Crystal record: Y4Sb2S3 (P-6m2)

Y4Sb2S3 was modelled from Y4As2Se3 (P-6m2; itself a randomly generated crystal) by replacing Se by S, then replacing As by Sb.

Structure relaxed by PBEsol in the program VASP. Relaxed separately: the machine-learned potential SevenNet-l3i5, r2SCAN (VASP) and PBE (GPAW).

Computing times, on virtual CPUs of a shared server
Method | k-points | One run
PBEsol (VASP) | 4×4×7 | not given
PBE (GPAW) | 4×4×7 | 4.3 min on 2 CPUs
r2SCAN (VASP) | 4×4×7 | not given
SevenNet-l3i5 | n/a | under 1 s on 1 CPU
One run is the wall time to compute the 9-atom cell from scratch, at fixed geometry with those k-points, plus any analysis of its bands, orbitals and charges, which differs between methods.

The formation energy's elemental references include the S8 molecule.

data_Y4Sb2S3
_symmetry_space_group_name_H-M 'P-6m2'
_symmetry_Int_Tables_number 187
_cell_length_a 8.319
_cell_length_b 8.319
_cell_length_c 3.985
_cell_angle_alpha 90
_cell_angle_beta 90
_cell_angle_gamma 120
loop_
_atom_site_label
_atom_site_fract_x
_atom_site_fract_y
_atom_site_fract_z
Sb1 0 0 0
Sb2 0.6667 0.3333 0
S1 0.2023 0.4046 0.5
Y1 0.3231 0.1615 0.5
Y2 0.3333 0.6667 0

Property | PBEsol | SevenNet-l3i5 | r2SCAN | PBE
Formation energy (eV/atom) | −1.570 | −1.474 | n/a | −1.563
Volume per atom (Å³) | 26.54 | 27.91 | 27.63 | 27.53
Bulk modulus (GPa) | 65 | 56 | 65 | n/a
Shear modulus (GPa) | 29 | 16 | 34 | n/a
Debye temperature from elasticity (K) | 275 | 208 | 297 | n/a

It has no band gap in PBEsol.

At 0 K, PBEsol finds no imaginary vibration at the zone centre, though SevenNet-l3i5 finds it unstable, with imaginary vibration at the zone centre (down to 45i cm⁻¹).